Relaxed structures: P42/mnm GeO2(101) on R-3m Bi2Te3(0001)

3 cells of GeO2(101) on 4 of Bi2Te3(0001), with [010] along [1-210]; the film is strained by −0.1% and −3.5% in the plane and +1.3% along its normal. The learned potential PET-MAD placed the film on the substrate, for up to three pairs of terminations. DFT then relaxed up to 6 Å on each side of the interface, with the rest of the substrate held and the rest of the film rigid, and the same atoms of each slab alone.

The strained slab of P42/mnm GeO2(101) alone (48 Ge and 96 O atoms), relaxed in r2SCAN+rVV10:
144
Lattice="4.3932 0 0 0 15.2184 0 0 0 32" pbc="T T F"
O 2.019 2.1 6.7
O 2.675 4.635 6.702
O 2.016 7.171 6.704
O 2.675 9.709 6.705
O 2.017 12.247 6.701
O 2.675 14.782 6.7
Ge 3.232 1.023 7.523
Ge 1.457 3.558 7.521
Ge 3.232 6.094 7.524
Ge 1.459 8.631 7.526
Ge 3.231 11.17 7.525
Ge 1.46 13.706 7.524
O 4.255 2.502 8.151
O 0.43 5.034 8.152
O 4.261 7.57 8.151
O 0.428 10.106 8.153
O 4.261 12.648 8.15
O 0.432 15.184 8.151
O 2.607 1.083 9.238
O 2.083 3.617 9.236
O 2.608 6.152 9.24
O 2.083 8.69 9.242
O 2.607 11.224 9.241
O 2.083 13.763 9.24
Ge 1.214 0.045 9.904
Ge 3.476 2.582 9.905
Ge 1.214 5.116 9.904
Ge 3.477 7.653 9.904
Ge 1.213 10.19 9.906
Ge 3.476 12.726 9.904
O 0.414 1.535 10.644
O 4.277 4.071 10.645
O 0.414 6.606 10.644
O 4.277 9.142 10.645
O 0.412 11.679 10.646
O 4.277 14.215 10.644
O 2.07 0.096 11.61
O 2.618 2.634 11.61
O 2.07 5.17 11.61
O 2.619 7.706 11.609
O 2.07 10.241 11.611
O 2.619 12.779 11.609
Ge 1.246 1.584 12.343
Ge 3.443 4.121 12.344
Ge 1.246 6.657 12.343
Ge 3.443 9.194 12.344
Ge 1.246 11.73 12.343
Ge 3.443 14.267 12.344
O 4.3 0.505 13.091
O 0.39 3.041 13.091
O 4.3 5.577 13.091
O 0.39 8.114 13.091
O 4.3 10.65 13.091
O 0.39 13.187 13.091
O 2.104 1.647 14.032
O 2.587 4.184 14.033
O 2.104 6.72 14.032
O 2.587 9.257 14.033
O 2.104 11.793 14.032
O 2.587 14.329 14.033
Ge 3.443 0.567 14.781
Ge 1.246 3.103 14.781
Ge 3.443 5.639 14.781
Ge 1.246 8.175 14.781
Ge 3.443 10.712 14.781
Ge 1.246 13.248 14.781
O 4.3 2.023 15.528
O 0.39 4.56 15.529
O 4.3 7.096 15.528
O 0.39 9.632 15.529
O 4.3 12.168 15.528
O 0.39 14.705 15.529
O 2.587 0.629 16.471
O 2.104 3.166 16.47
O 2.587 5.702 16.471
O 2.104 8.239 16.47
O 2.587 10.775 16.471
O 2.104 13.311 16.47
Ge 3.443 2.085 17.219
Ge 1.246 4.621 17.219
Ge 3.443 7.158 17.219
Ge 1.246 9.694 17.219
Ge 3.443 12.23 17.219
Ge 1.246 14.766 17.219
O 0.39 1.005 17.966
O 4.3 3.541 17.966
O 0.39 6.078 17.966
O 4.3 8.614 17.966
O 0.39 11.151 17.966
O 4.3 13.687 17.966
O 2.587 2.147 18.909
O 2.104 4.684 18.908
O 2.587 7.22 18.909
O 2.104 9.757 18.908
O 2.587 12.293 18.909
O 2.104 14.829 18.908
Ge 1.246 1.066 19.657
Ge 3.443 3.603 19.657
Ge 1.246 6.139 19.657
Ge 3.443 8.676 19.657
Ge 1.246 11.212 19.657
Ge 3.443 13.749 19.657
O 4.267 0.015 20.39
O 0.423 2.552 20.39
O 4.267 5.088 20.39
O 0.423 7.625 20.39
O 4.267 10.161 20.39
O 0.423 12.697 20.39
O 2.083 1.116 21.351
O 2.608 3.653 21.351
O 2.083 6.189 21.351
O 2.608 8.726 21.351
O 2.083 11.262 21.351
O 2.608 13.798 21.351
Ge 3.408 0.063 22.095
Ge 1.282 2.6 22.096
Ge 3.408 5.136 22.095
Ge 1.282 7.672 22.096
Ge 3.408 10.209 22.095
Ge 1.282 12.745 22.096
O 4.282 1.56 22.759
O 0.408 4.097 22.758
O 4.282 6.633 22.759
O 0.408 9.17 22.758
O 4.282 11.706 22.759
O 0.408 14.243 22.758
O 2.63 0.142 23.845
O 2.061 2.679 23.844
O 2.63 5.215 23.845
O 2.061 7.752 23.844
O 2.63 10.288 23.845
O 2.061 12.825 23.844
Ge 3.662 1.604 24.48
Ge 1.028 4.14 24.48
Ge 3.662 6.677 24.48
Ge 1.028 9.213 24.48
Ge 3.662 11.749 24.48
Ge 1.028 14.285 24.48
O 0.481 0.523 25.311
O 4.21 3.059 25.309
O 0.481 5.596 25.311
O 4.21 8.132 25.309
O 0.481 10.668 25.311
O 4.21 13.205 25.309
